Relaxed structures: LaV on amorphous ZrO2

The learned potential PET-MAD made the oxide and the electrode by melting and quenching. DFT then relaxed the atoms toward forces of 0.1 eV/Å.

A periodic stack of oxide and electrode (La24O84V24Zr42), relaxed in r2SCAN:
174
Lattice="10.5 0 0 0 10.5 0 0 0 25.552" pbc="T T T"
Zr 1.191 6.038 0.102
Zr 3.373 2.825 0.365
Zr 3.637 9.66 0.394
O 8.103 7.71 0.593
Zr 9.603 9.488 0.614
Zr 9.936 2.672 0.782
O 0.257 7.67 0.903
O 0.168 0.752 1.125
Zr 6.817 1.041 1.094
O 5.3 2.61 1.151
O 0.369 4.469 1.152
O 5.088 8.262 1.19
O 8.003 2.879 1.56
O 3.067 0.901 1.742
Zr 6.51 4.379 1.773
O 4.881 5.741 1.751
O 7.92 9.923 1.835
O 2.137 6.191 2.086
O 2.602 8.93 2.247
O 3.036 3.403 2.313
Zr 7.13 8.081 2.268
O 7.57 5.908 2.616
Zr 1.229 0.329 2.811
Zr 3.923 7.304 2.762
O 5.763 0.676 2.894
Zr 0.826 7.765 2.866
O 0.258 2.671 3.058
Zr 1.445 4.412 3.054
Zr 4.329 1.959 3.258
O 8.959 8.024 3.403
O 5.688 3.663 3.536
O 0.188 5.916 3.781
O 5.671 7.694 3.765
O 9.698 0.448 3.979
Zr 8.758 6.113 4.348
O 2.643 1.03 4.385
O 2.78 7.287 4.418
O 0.909 9.219 4.384
Zr 9.588 2.257 4.759
O 8.623 4.07 4.779
O 2.289 4.29 4.896
Zr 9.312 9.289 5.169
O 7.57 1.805 5.401
Zr 6.603 3.646 5.373
O 4.781 2.172 5.476
O 6.972 5.822 5.543
O 7.286 9.322 5.538
Zr 2.572 9.664 5.546
O 4.558 9.381 5.716
Zr 5.994 0.433 5.873
O 9.363 7.299 5.921
Zr 5.963 7.607 5.882
O 0.537 2.273 6.085
Zr 2.607 2.511 6.239
Zr 2.549 6.039 6.178
O 4.43 6.637 6.776
O 2.083 8.132 6.815
O 9.8 9.916 7.003
O 2.507 0.495 7.105
O 3.011 4.264 7.28
O 6.479 3.808 7.358
La 8.571 5.172 7.757
La 0.14 7.78 8.119
La 3.969 8.777 8.304
La 0.279 1.185 8.374
La 7.592 9.489 8.392
V 1.481 4.633 8.616
La 4.816 5.053 8.67
La 6.875 2.065 9.086
V 2.05 6.102 9.914
V 7.685 6.827 10.047
La 3.323 1.401 10.138
V 9.567 3.276 10.283
V 10.093 5.754 10.759
V 1.391 3.724 10.879
V 9.081 0.565 11.079
V 7.846 4.319 11.186
V 8.451 8.127 11.176
La 1.254 8.763 11.323
La 4.946 7.289 11.691
La 5.752 0.035 11.833
La 5.222 3.973 11.904
V 10.487 1.479 11.979
V 1.886 5.323 12.302
V 8.1 6.21 12.651
V 8.003 2.242 12.807
V 9.949 4.193 12.895
V 1.955 2.826 13.131
V 0.09 6.858 13.257
La 8.842 9.654 13.919
La 2.443 10.083 13.914
V 7.598 4.272 14.099
V 3.641 4.881 14.24
V 2.799 6.673 14.184
La 4.917 1.942 14.308
V 9.84 2.282 14.42
La 5.94 7.604 14.574
V 0.94 4.91 14.727
V 9.161 6.215 14.912
V 1.893 2.536 15.11
V 9.345 4.136 15.909
La 0.908 8.307 16.175
La 7.05 1.893 16.755
La 2.794 5.179 17.141
La 3.214 1.479 17.257
La 6.871 5.486 17.366
La 10.391 1.795 17.618
La 4.707 8.831 17.862
La 8.557 8.91 18.053
O 4.386 6.504 18.395
O 6.431 3.518 18.492
O 0.376 7.684 18.476
O 3.379 3.432 18.657
O 8.207 1.252 18.889
Zr 10.066 5.572 19.033
O 6.574 9.391 19.027
O 4.917 1.01 19.095
O 8.233 6.821 19.06
O 10.389 3.455 19.545
O 1.776 5.504 19.514
Zr 1.054 9.277 19.53
O 1.745 1.006 19.678
O 3.103 8.809 19.718
Zr 8.158 3.174 19.869
Zr 5.04 3.119 20.018
Zr 1.913 3.319 20.147
O 9.601 9.513 20.141
Zr 3.507 6.538 20.186
Zr 6.71 0.486 20.331
Zr 3.56 0.489 20.624
O 5.617 6.878 20.8
Zr 7.589 6.111 20.892
O 6.534 4.272 21.113
O 3.65 4.544 21.103
O 9.755 5.863 21.198
O 5.216 1.732 21.532
O 5.283 9.886 21.715
O 8.87 3.13 21.912
O 0.983 8.905 21.902
O 7.892 0.283 22.027
O 3.434 7.49 21.998
Zr 9.432 9.37 22.127
O 1.302 3.66 22.234
O 7.827 7.927 22.202
O 2.86 0.829 22.487
Zr 5.405 8.029 22.473
Zr 10.002 4.664 22.822
O 10.271 0.632 23.007
O 7.821 5.405 23.013
Zr 2.969 4.574 23.098
Zr 6.179 4.155 23.301
O 4.75 5.678 23.326
Zr 4.887 0.861 23.433
Zr 8.55 1.715 23.391
Zr 2.176 8.197 23.386
O 1.601 6.136 23.487
O 6.597 2.212 23.799
O 4.218 3.08 23.767
O 4.039 9.204 23.841
Zr 1.514 0.989 23.942
O 9.494 8.728 24.142
Zr 8.233 7.115 24.237
O 6.18 7.534 24.294
O 9.508 3.239 24.414
O 9.863 5.895 24.51
O 1.619 9.697 24.842
O 3.446 1.007 24.905
O 1.436 2.57 25.16
O 5.657 0.093 25.348
O 8.556 0.879 25.326
O 3.062 4.837 25.273
O 6.347 4.889 25.293
O 2.936 7.464 25.343
Zr 4.778 6.417 25.363

A periodic stack of oxide and electrode (La24O84V24Zr42), relaxed in r2SCAN:
174
Lattice="10.5 0 0 0 10.5 0 0 0 25.5272" pbc="T T T"
O 5.404 7.231 0
Zr 6.866 0.989 0.078
O 2.903 1.093 0.384
Zr 1.795 3.012 0.517
Zr 9.047 8.846 0.496
Zr 9.109 3.135 0.812
Zr 6.946 6.244 0.855
O 0.188 1.854 1.074
O 8.341 0.23 1.382
O 0.356 4.286 1.433
O 3.021 6.507 1.5
O 0.169 6.95 1.578
O 7.315 2.637 1.703
O 0.267 9.497 1.657
O 5.673 0.795 1.798
O 3.28 3.323 1.936
O 8.468 4.998 1.85
Zr 1.912 8.305 1.907
O 7.978 7.712 2.01
Zr 3.72 1.138 2.319
O 5.723 5.113 2.258
O 3.563 9.566 2.441
Zr 10.386 0.559 2.882
Zr 3.721 5.184 2.867
Zr 10.324 5.503 3.01
O 1.825 1.07 3.134
Zr 7.236 0.823 3.202
Zr 7.205 4.156 3.321
O 9.051 1.998 3.502
O 8.704 9.921 3.71
O 1.652 5.396 3.918
O 4.453 6.865 3.933
O 2.062 8.087 3.903
O 6.179 9.541 3.941
Zr 7.819 8.227 4.01
O 4.124 1.348 4.342
O 9.738 7.061 4.329
Zr 4.223 8.846 4.329
O 6.611 2.532 4.422
O 9.034 4.474 4.357
O 6.907 5.842 4.655
O 4 4.313 4.751
O 0.884 2.857 4.944
O 0.35 10.489 4.896
Zr 2.091 1.022 5.268
Zr 1.141 7.146 5.43
Zr 9.414 2.677 5.579
O 3.082 9.79 5.702
Zr 2.034 4.258 5.799
Zr 5.093 6.042 5.806
Zr 5.019 2.496 5.862
Zr 8.603 5.945 6.038
O 8.036 7.963 6.005
O 8.561 0.982 6.215
O 5.028 8.071 6.189
O 0.227 5.429 6.311
O 2.887 6.212 6.456
O 3 2.49 6.606
Zr 10.097 10.199 6.834
O 8.356 3.922 6.928
O 5.361 4.279 6.927
O 0.471 8.256 7.01
O 5.721 1.338 7.247
La 3.026 8.484 7.69
La 6.756 8.534 7.911
V 6.891 4.905 8.124
La 7.96 1.75 8.461
La 1.287 1.862 8.619
La 10.196 4.833 8.738
La 3.671 4.856 8.722
V 10.149 8.035 8.888
La 4.755 1.346 9.455
V 8.213 6.602 9.739
V 6.742 4.187 10.008
V 8.977 9.405 10.07
V 5.456 6.553 10.378
V 4.769 9.029 10.57
La 1.667 9.704 10.758
V 7.259 0.281 11.162
La 2.151 6.47 11.338
La 2.074 2.752 11.519
V 9.655 7.616 11.647
V 6.951 8.061 11.574
V 5.018 4.695 11.717
V 7.748 5.505 11.796
La 9.219 2.728 12.013
V 6.182 2.493 12.095
V 4.38 8.091 12.368
V 10.223 10.339 12.484
V 5.624 10.402 12.677
V 8.187 9.51 13.067
V 5.791 6.217 13.2
V 0.181 8.347 13.619
La 2.685 0.106 13.65
La 0.527 5.229 13.732
V 8.403 6.989 13.79
V 7.069 1.318 13.902
V 7.536 4.279 14.123
V 6.22 8.152 14.237
La 4.403 3.395 14.349
La 9.886 1.558 15.117
La 3.329 6.818 15.346
V 6.786 5.437 15.41
La 4.879 10.132 16.144
La 8.277 9.213 16.219
La 1.362 9.334 16.774
La 9.702 5.767 17.024
La 2.085 2.94 17.327
La 5.996 2.907 17.369
O 6.384 9.515 17.87
O 8.584 7.511 18.143
La 6.057 6.877 18.219
O 0.202 3.937 18.447
O 3.848 3.232 18.673
La 9.806 1.336 19.228
O 7.125 1.741 19.235
O 0.919 9.128 19.278
O 6.116 4.535 19.369
Zr 2.093 7.171 19.492
O 4.107 6.387 19.696
Zr 6.475 10.108 19.728
Zr 9.661 7.961 19.879
Zr 2.772 10.316 19.877
O 1.484 1.369 20.225
O 6.008 8.176 20.195
O 8.578 9.993 20.185
Zr 4.044 4.342 20.337
Zr 0.054 4.821 20.27
O 4.713 0.382 20.437
O 9.162 3.22 20.51
Zr 7.173 3.32 20.531
O 2.047 5.238 20.5
O 8.952 6.131 20.67
O 2.911 8.496 20.938
O 5.444 2.992 21.57
Zr 4.714 7.416 21.569
O 2.962 3.307 21.84
O 4.846 5.457 21.979
O 7.643 1.702 22.097
O 0.431 3.661 22.1
O 9.469 8.371 22.075
O 6.574 9.888 22.168
Zr 1.696 1.64 22.285
O 7.708 4.438 22.445
Zr 8.601 10.289 22.353
Zr 5.491 1.12 22.493
O 10.131 1.143 22.453
O 6.64 7.19 22.62
Zr 8.497 6.418 22.709
Zr 1.056 8.072 22.693
O 3.565 0.968 22.928
Zr 9.159 2.953 22.995
Zr 2 4.702 22.99
O 0.115 6.064 23.002
O 2.586 6.725 23.019
O 1.616 9.996 23.229
Zr 5.709 4.226 23.534
O 4.36 8.382 23.46
O 1.667 2.801 24.079
O 5.835 2.312 24.164
Zr 6.385 8.546 24.177
O 8.204 9.851 24.324
O 4.001 4.806 24.358
Zr 3.271 10.159 24.479
O 9.534 4.288 24.624
O 5.425 10.379 24.574
O 8.484 2.029 24.738
O 0.057 8.066 24.662
O 8.258 7.064 24.856
O 6.827 4.813 25.028
Zr 3.508 6.721 24.951
O 1.748 5.267 25.051
Zr 10.42 6.06 25.218
O 2.612 8.536 25.495

A periodic stack of oxide and electrode (La24O84V24Zr42), relaxed in r2SCAN:
174
Lattice="10.5 0 0 0 10.5 0 0 0 25.6686" pbc="T T T"
Zr 4.636 0.569 0.203
O 3.035 2.008 0.174
Zr 7.671 9.356 0.182
Zr 4.001 4.007 0.273
O 5.666 5.267 0.304
O 5.633 2.459 0.36
O 9.639 3.126 0.416
Zr 7.832 2.113 0.463
O 1.689 8.042 0.551
O 1.012 0.566 0.941
O 9.63 8.596 0.939
O 2.891 5.605 1.02
O 8.784 0.417 1.109
O 8.03 5.922 1.252
O 6.227 0.32 1.649
O 3.526 10.062 1.581
O 0.303 5.699 1.727
O 1.296 3.163 1.784
Zr 6.038 6.506 1.922
O 4.542 7.825 1.979
O 7.165 8.268 1.991
O 7.618 3.046 2.244
Zr 2.722 1.479 2.298
O 3.89 3.527 2.337
Zr 9.702 3.735 2.421
Zr 2.446 8.404 2.42
Zr 9.268 7.103 2.509
Zr 10.171 10.345 2.547
Zr 2.159 4.811 2.734
Zr 5.685 2.238 2.86
Zr 5.393 9.423 2.974
O 0.371 8.289 3.23
O 10.066 1.884 3.288
O 1.706 10.311 3.359
O 8.848 5.249 3.5
O 2.571 6.603 3.61
O 4.444 0.74 3.729
O 6.065 6.315 3.853
O 0.606 4.304 4.153
O 3.746 8.807 4.243
O 2.448 2.228 4.366
O 9.316 10.067 4.44
O 7.059 1.442 4.485
O 5.319 3.353 4.571
O 6.51 9.081 4.591
O 8.888 7.396 4.854
Zr 2.923 0.058 5.105
Zr 0.409 2.346 5.152
Zr 9.69 5.497 5.351
Zr 0.192 8.784 5.492
Zr 3.047 7.119 5.566
Zr 6.779 7.125 5.556
Zr 7.727 10.316 5.682
Zr 7.036 3.029 5.787
O 9.197 3.324 5.786
O 0.905 0.47 5.871
Zr 3.671 3.177 5.921
O 0.819 6.739 5.882
O 3.2 5.119 6.146
O 7.58 5.295 6.145
O 2.209 8.898 6.261
O 4.926 7.218 6.455
O 3.668 1.158 6.67
O 1.54 3.049 6.718
O 7.19 8.743 7.044
O 7.394 1.365 7.073
O 5.426 3.394 7.07
La 1.437 5.025 8.064
La 1.616 1.11 8.258
La 8.545 4.704 8.505
La 4.793 5.328 8.479
La 5.186 8.657 8.482
La 5.106 1.698 8.787
La 8.833 8.121 8.783
La 8.398 1.018 9.275
V 6.883 6.404 10.548
La 2.163 7.878 10.529
V 2.521 3.015 10.575
V 10.244 3.352 10.57
V 6.927 3.802 10.724
V 0.043 5.673 10.868
V 3.557 0.396 10.99
V 4.611 4.418 11.367
La 0.624 0.56 11.741
V 5.46 1.821 11.786
V 4.323 7.173 11.772
V 2.364 5.136 11.874
La 6.564 9.404 11.981
V 8.642 5.126 12.109
V 8.107 2.663 12.217
V 6.126 5.961 12.599
V 0.334 3.465 12.664
V 3.245 2.626 12.824
La 9.792 8.153 12.803
V 3.743 10.244 12.834
V 0.567 5.877 13.43
V 5.961 3.682 13.486
V 2.437 7.687 13.771
V 3.9 5.252 13.907
V 5.547 1.484 14.106
V 4.191 7.943 14.346
La 8.547 0.821 14.378
V 1.69 3.924 14.381
La 6.92 6.986 14.947
La 8.878 4.182 15.033
La 1.774 0.735 15.083
V 3.824 2.91 15.134
La 5.468 10.273 16.451
La 2.345 5.652 16.675
La 9.764 8.159 16.73
La 5.878 3.256 17.16
La 2.513 8.757 17.404
La 9.742 3.596 18.09
La 5.831 6.782 18.124
O 5.237 1.113 18.648
O 4.378 4.632 18.604
O 1.468 5.047 18.812
O 6.612 8.94 19.022
La 2.893 2.291 19.059
O 10.081 8.579 19.102
O 2.576 10.4 19.165
O 0.356 2.046 19.405
O 7.478 3.108 19.467
Zr 4.652 9.641 19.687
Zr 0.271 6.567 19.753
Zr 3.228 5.696 19.935
Zr 0.532 0.061 20.139
O 7.047 6.094 20.223
O 4.686 7.441 20.174
Zr 8.19 8.558 20.201
O 9.835 4.624 20.304
Zr 6.085 1.751 20.426
O 2.218 4.027 21.005
O 1.857 6.983 20.978
O 9.049 10.235 20.987
O 4.137 1.775 21.064
Zr 7.932 4.414 21.063
O 9.425 7.219 21.311
Zr 0.456 2.85 21.358
O 4.291 5.326 21.732
O 3.955 9.627 21.737
O 1.429 9.655 21.665
O 6.324 3.386 21.824
Zr 5.784 6.66 21.839
O 7.077 8.443 22.047
O 6.837 0.868 22.185
O 9.064 2.782 22.182
Zr 2.686 0.747 22.344
Zr 2.505 8.131 22.699
Zr 8.944 0.761 22.755
O 7.484 5.746 22.837
Zr 2.865 4.396 22.927
Zr 5.617 9.631 23.049
O 1.756 2.515 23.085
O 4.638 7.771 23.108
Zr 9.068 7.462 23.303
Zr 6.064 2.415 23.561
O 4.598 0.909 23.716
O 2.477 6.253 23.67
O 0.6 7.854 23.821
O 4.447 3.696 23.928
O 9.079 9.426 24.031
O 2.354 9.835 24.035
O 10.446 1.002 24.252
O 7.502 3.482 24.535
O 9.699 5.856 24.54
O 7.338 0.839 24.576
O 7.56 7.512 24.775
O 1.862 4.224 24.907
Zr 7.67 5.433 25.017
O 5.702 9.394 25.083
Zr 0.532 9.593 25.092
Zr 1.166 6.234 25.347
Zr 0.985 2.374 25.368

A periodic stack of oxide and electrode (La24O84V24Zr42), relaxed in r2SCAN:
174
Lattice="10.5 0 0 0 10.5 0 0 0 25.5049" pbc="T T T"
O 5.654 4.186 0.184
Zr 7.405 5.454 0.156
Zr 3.544 9.62 0.33
Zr 6.426 2.094 0.43
O 8.263 3.192 0.363
Zr 4.138 5.909 0.484
O 7.485 0.188 0.877
O 10.175 1.617 1.219
O 8.079 7.471 1.196
O 3.346 7.59 1.277
O 0.206 4.201 1.375
O 10.007 9.47 1.522
O 4.782 1.86 1.641
O 0.279 6.949 1.698
O 5.353 9.18 1.707
O 3.02 4.621 1.785
O 2.36 10.284 1.774
O 7.88 4.873 2.147
O 5.372 6.238 2.145
Zr 9.05 3.058 2.439
Zr 0.673 0.349 2.662
O 7.262 2.061 2.659
Zr 1.151 5.406 2.768
Zr 6.394 0.127 2.89
Zr 3.681 2.917 2.916
Zr 9.242 8.043 2.869
Zr 4.325 7.759 3.112
O 1.994 1.909 3.453
Zr 6.6 5.404 3.585
O 8.017 9.725 3.598
O 9.911 1.635 3.83
O 10.213 4.243 3.838
O 2.547 7.179 3.818
O 5.054 4 4.012
O 10.441 6.747 4.122
O 0.124 9.402 4.103
O 5.121 1.314 4.208
O 7.845 6.954 4.184
O 5.27 9.238 4.285
O 2.26 4.438 4.401
O 5.199 6.594 4.759
O 7.638 4.219 4.911
Zr 0.87 2.86 5.052
Zr 9.145 0.067 5.369
Zr 6.218 2.684 5.428
Zr 1.274 7.908 5.421
Zr 9.255 5.629 5.45
Zr 4.264 0.034 5.685
Zr 3.791 5.17 5.651
O 2.513 9.513 5.843
O 7.852 1.59 5.923
Zr 6.49 7.863 5.951
O 0.111 1.349 6.26
O 10.3 4.127 6.447
O 7.908 9.253 6.388
O 2.613 6.649 6.511
O 10.432 6.852 6.645
O 5.379 4.132 6.664
O 5.307 1.345 6.842
O 7.794 6.405 6.761
O 5.075 9.09 6.913
La 1.369 0.138 7.774
La 9.121 2.516 7.869
La 3.935 2.866 8.188
La 1.177 5.301 8.197
La 9.261 8.266 8.251
La 3.73 7.723 8.371
La 6.607 5.437 8.479
La 6.248 10.444 8.649
V 1.871 2.249 9.998
V 8.618 0.499 10.383
V 0.544 7.758 10.737
V 10.145 2.713 10.777
V 7.736 2.837 10.834
V 7.055 8.102 10.795
V 2.514 10.398 10.809
V 0.262 0.153 10.891
V 10.048 5.123 10.928
V 2.084 4.025 11.093
V 8.258 6.675 11.168
La 4.873 1.811 11.389
La 5.129 5.328 11.709
La 4.363 8.477 11.719
V 1.806 6.093 11.915
V 9.068 9.193 12.184
V 7.045 10.38 12.229
V 1.506 1.593 12.43
V 1.419 8.648 12.375
V 8.462 4.199 12.612
V 9.152 1.564 12.773
V 0.335 3.807 13.152
V 0.301 10.117 13.874
La 10.012 6.781 13.971
La 6.806 7.408 13.994
La 3.077 3.873 14.098
La 3.353 0.179 14.337
La 6.437 2.447 14.305
V 8.366 0.066 14.364
V 9.231 3.299 14.819
V 0.266 1.429 14.878
La 2.821 7.062 15.016
La 8.825 9.225 16.818
La 1.33 3.406 17.014
La 5.334 9.111 17.022
La 5.163 4.993 17.07
V 0.549 6.471 17.213
La 1.528 9.748 17.226
La 8.657 6.001 17.334
O 4.107 7.005 17.344
La 8.653 1.922 17.404
Zr 2.505 6.6 18.705
O 6.697 5.634 18.846
O 10.455 2.744 18.985
O 10.419 10.07 19.024
O 4.825 3.592 19.074
O 5.048 10.21 19.203
O 2.418 1.257 19.265
O 7.326 1.88 19.432
O 2.141 4.658 19.591
O 2.15 8.547 19.656
Zr 6.971 10.435 19.746
Zr 6.791 3.783 19.773
Zr 10.452 4.701 19.83
O 9.146 6.418 19.909
Zr 10.411 8.164 19.882
Zr 7.155 7.112 20.216
Zr 0.435 1.187 20.281
Zr 3.279 3.037 20.253
Zr 3.344 10.161 20.313
O 8.277 8.971 20.419
O 8.566 3.991 20.973
O 9.235 0.87 21.275
O 5.511 6.729 21.266
O 1.367 2.68 21.398
O 3.899 1.4 21.53
O 1.66 0.037 21.677
O 6.194 3.204 21.653
O 6.728 0.356 21.782
O 0.295 5.439 21.814
O 3.553 4.097 21.993
O 10.448 8.598 22.039
O 4.189 9.325 22.017
O 2.815 7.176 22.099
Zr 8.01 2.145 22.319
O 8.036 7.237 22.278
Zr 8.485 9.311 22.478
Zr 8.79 5.391 22.559
Zr 2.072 5.429 22.789
Zr 4.881 7.484 22.979
Zr 1.907 8.855 23.021
Zr 5.07 0.463 23.123
Zr 2.216 1.918 23.159
Zr 5.23 3.877 23.339
O 9.251 3.379 23.352
O 6.351 8.995 23.471
O 7.006 4.983 23.606
O 8.603 0.544 23.691
O 6.526 2.097 23.884
O 4.064 5.594 23.938
O 2.923 0.087 23.982
O 4.07 2.318 23.972
O 1.596 3.819 24.082
O 1.255 6.733 24.188
O 0.568 1.485 24.347
O 3.53 8.223 24.372
O 8.763 8.736 24.59
O 9.252 5.731 24.701
O 0.78 9.251 24.739
Zr 10.372 3.304 25.046
O 5.276 0.06 25.141
O 5.92 6.971 25.154
Zr 9.77 0.112 25.26
Zr 10.313 7.457 25.336
Zr 6.82 8.89 25.489

A periodic stack of oxide and electrode (La24O84V24Zr42), relaxed in r2SCAN:
174
Lattice="10.5 0 0 0 10.5 0 0 0 24.7292" pbc="T T T"
Zr 1.998 8.007 0.015
Zr 9.597 0.131 0.262
Zr 2.136 2.675 0.382
Zr 7.277 7.875 0.367
Zr 7.301 2.69 0.642
O 3.077 4.446 0.617
Zr 9.544 5.521 0.662
O 0.757 9.408 0.7
O 3.357 9.449 0.948
O 5.528 6.662 1.034
O 5.901 9.391 1.142
O 0.664 1.393 1.214
O 0.588 3.963 1.335
O 5.717 3.987 1.352
O 8.648 9.137 1.531
O 3.4 1.561 1.557
O 2.834 7.011 1.629
O 5.962 1.382 1.706
O 8.532 1.262 1.838
O 8.445 4.104 1.937
Zr 1.895 5.319 2.298
O 10.492 6.412 2.267
Zr 4.606 8.116 2.271
Zr 1.998 10.466 2.302
Zr 6.73 5.61 2.508
Zr 7.078 10.281 2.638
Zr 9.995 2.668 2.755
Zr 4.844 2.48 3.108
O 3.22 3.91 3.221
Zr 9.152 7.778 3.174
O 0.493 9.243 3.406
O 3.127 9.118 3.515
O 0.95 1.366 3.652
O 5.102 6.554 3.657
O 5.701 9.094 3.792
O 3.358 1.112 3.979
O 0.696 3.946 4.032
O 6.074 4.144 3.97
O 8.409 9.78 4.148
O 6.021 1.077 4.197
O 2.317 6.195 4.206
O 7.843 6.385 4.25
O 9.066 1.906 4.489
Zr 10.234 0.134 4.829
Zr 4.133 5.059 4.792
Zr 2.157 2.633 4.938
Zr 1.816 8.142 4.877
O 10.364 7.236 4.984
Zr 4.379 10.189 5.111
O 4.27 2.989 5.266
Zr 6.163 7.624 5.468
Zr 7.444 0.889 5.709
Zr 7.421 4.755 5.655
Zr 0.706 5.444 5.76
O 3.923 8.254 5.836
O 1.477 9.919 5.767
O 9.379 4.501 6.131
O 2.55 4.502 6.184
O 6.31 9.657 6.241
O 7.131 2.82 6.339
O 5.45 5.625 6.335
O 1.071 2.048 6.492
V 8.935 7.25 6.479
O 9.255 0.135 6.665
O 3.962 0.563 6.9
V 8.173 8.977 7.187
La 9.37 2.531 7.528
La 5.067 2.814 7.455
La 3.453 6.776 7.754
La 1.736 0.142 7.96
V 9.435 5.428 8.079
La 5.537 9.952 8.514
V 0.565 6.858 8.598
La 6.556 6.311 8.804
La 1.946 3.984 8.906
V 8.968 7.528 9.241
La 8.882 10.328 10.326
V 9.957 5.026 10.527
La 2.652 8.646 10.581
V 10.442 2.418 10.709
V 4.358 5.527 10.796
La 3.369 1.532 10.887
La 7.182 3.337 10.884
V 1.576 6.051 11.287
V 10.227 7.621 11.284
V 8.308 6.283 11.829
V 3.564 4.39 12.009
V 0.93 3.536 12.201
V 0.737 0.274 12.371
La 5.979 8.386 12.645
V 8.985 3.782 12.766
V 3.527 6.955 12.907
La 6.272 1.05 13.102
V 9.855 1.471 13.169
V 1.107 7.949 13.184
V 10.132 5.775 13.264
V 3.312 9.796 13.384
La 6.134 5.21 13.648
V 2.141 5.55 13.884
La 8.845 8.955 13.964
La 3.07 2.258 14.11
V 1.063 10.266 14.719
V 3.068 8.314 14.842
La 0.351 3.315 15.674
V 2.286 10.357 16.181
La 7.719 2.783 16.308
La 8.013 6.778 16.41
La 1.02 7.022 16.4
La 5.59 10.195 16.431
La 4.404 6.258 16.567
La 3.509 2.683 17.529
La 9.772 10.12 17.568
O 7.505 0.809 17.85
O 1.663 0.497 18.036
O 9.84 2.184 18.017
O 6.494 6.405 18.406
O 2.917 7.101 18.379
O 7.826 3.662 18.622
O 0.349 6.154 18.634
O 8.642 8.175 18.646
Zr 2.858 9.126 18.585
O 1.353 3.77 18.679
O 5.104 9.344 18.688
O 4.126 4.717 18.779
Zr 9.762 4.397 18.875
Zr 6.094 4.601 19.251
Zr 0.959 1.815 19.403
Zr 2.274 5.484 19.491
Zr 8.135 1.689 19.563
Zr 6.623 8.192 19.561
O 1.001 8.832 19.627
O 3.195 2.057 19.811
Zr 4.923 0.602 19.943
O 6.153 2.384 20.039
O 9.692 0.337 20.056
Zr 9.915 7.447 20.118
O 8.948 5.641 20.384
O 6.942 10.194 20.431
O 9.876 3.005 20.462
O 3.227 9.94 20.523
O 5.087 7.428 20.651
O 1.162 6.437 21.093
O 2.604 4.4 21.24
O 6.603 4.621 21.236
O 7.87 7.815 21.274
O 1.29 1.407 21.423
Zr 1.301 9.777 21.514
O 8.089 1.669 21.824
O 10.143 8.626 21.8
O 4.787 1.363 21.87
Zr 3.077 2.471 21.903
Zr 8.476 9.887 21.913
Zr 6.271 2.746 22.212
Zr 7.94 5.79 22.307
Zr 9.996 2.45 22.492
Zr 4.459 7.822 22.451
Zr 1.413 5.344 22.731
O 9.759 4.654 22.875
O 2.39 8.722 22.858
O 10.244 0.34 22.99
O 4.505 3.698 22.956
O 1.403 3.273 23.234
O 6.03 6.663 23.259
O 5.089 9.435 23.347
O 3.332 6.368 23.449
O 3.05 1.346 23.779
O 7.052 4.184 23.768
O 8.072 9.635 23.839
O 6.248 1.624 23.982
O 8.627 6.762 24.002
O 9.068 2.223 24.312
Zr 4.97 5.081 24.364
O 0.815 6.375 24.436
Zr 4.715 0.405 24.65
